Relaxed crystal structures

Ca2MnO4 (Cmce), relaxed in r2SCAN+U:
{"group": "Cmce", "cell": {"a": 12.067, "b": 5.169, "c": 5.169}, "sites": [["Mn", "4a", 0, 0, 0], ["Ca", "8d", 0.3514, 0, 0], ["O", "8d", 0.161, 0, 0], ["O", "8f", 0, 0.2947, 0.2053]]}

CaCo2MnO6 (Cmcm), relaxed in r2SCAN+U:
{"group": "Cmcm", "cell": {"a": 8.408, "b": 4.886, "c": 10.979}, "sites": [["Ca", "4c", 0, 0.6542, 0.25], ["Mn", "4a", 0, 0, 0], ["Co", "8e", 0.3321, 0, 0], ["O", "8f", 0, 0.3343, 0.0906], ["O", "16h", 0.336, 0.3316, 0.0919]]}

CaMnRh2O6 (P63/mcm), relaxed in r2SCAN+U:
{"group": "P6_3/mcm", "cell": {"a": 5.11, "c": 11.437}, "sites": [["Ca", "2a", 0, 0, 0.25], ["Mn", "2b", 0, 0, 0], ["Rh", "4d", "1/3", "2/3", 0], ["O", "12k", 0.3147, 0, 0.0926]]}

CaMnTeO6 (P6322), relaxed in r2SCAN+U:
{"group": "P6_322", "cell": {"a": 5.033, "c": 10.282}, "sites": [["Ca", "2a", 0, 0, 0], ["Mn", "2c", "1/3", "2/3", 0.25], ["Te", "2d", "1/3", "2/3", 0.75], ["O", "12i", 0.3691, -0.0033, 0.1466]]}

CaMnCr2O6 (Amm2), relaxed in r2SCAN+U:
{"group": "Amm2", "cell": {"a": 11.183, "b": 8.675, "c": 5.003}, "sites": [["Ca", "2a", 0, 0, 0], ["Ca", "2b", 0.5, 0, 0.6552], ["Mn", "4c", 0.2593, 0, 0.0036], ["Cr", "8f", 0.2488, 0.332, 0.0004], ["O", "4c", 0.1609, 0, 0.6881], ["O", "8f", 0.16, 0.1567, 0.158], ["O", "4c", 0.3442, 0, 0.335], ["O", "8f", 0.3453, 0.3394, 0.3345]]}

CaMnFe2O6 (Amm2), relaxed in r2SCAN+U:
{"group": "Amm2", "cell": {"a": 11.182, "b": 8.834, "c": 5.083}, "sites": [["Ca", "2a", 0, 0, 0], ["Ca", "2b", 0.5, 0, 0.6504], ["Mn", "4c", 0.261, 0, 0.0009], ["Fe", "8f", 0.2462, 0.3321, -0.0021], ["O", "4c", 0.1593, 0, 0.6933], ["O", "8f", 0.1599, 0.1543, 0.1536], ["O", "4c", 0.3447, 0, 0.3291], ["O", "8f", 0.3459, 0.3434, 0.3338]]}

CaMnCr2O6 (Amm2), relaxed in PBEsol:
{"group": "Amm2", "cell": {"a": 11.156, "b": 8.519, "c": 4.911}, "sites": [["Ca", "2a", 0, 0, 0], ["Ca", "2b", 0.5, 0, 0.6618], ["Mn", "4c", 0.2589, 0, 0.0085], ["Cr", "8f", 0.2492, 0.3308, 0.0037], ["O", "4c", 0.1605, 0, 0.6874], ["O", "8f", 0.1577, 0.1582, 0.1632], ["O", "4c", 0.3456, 0, 0.3393], ["O", "8f", 0.3468, 0.338, 0.3376]]}
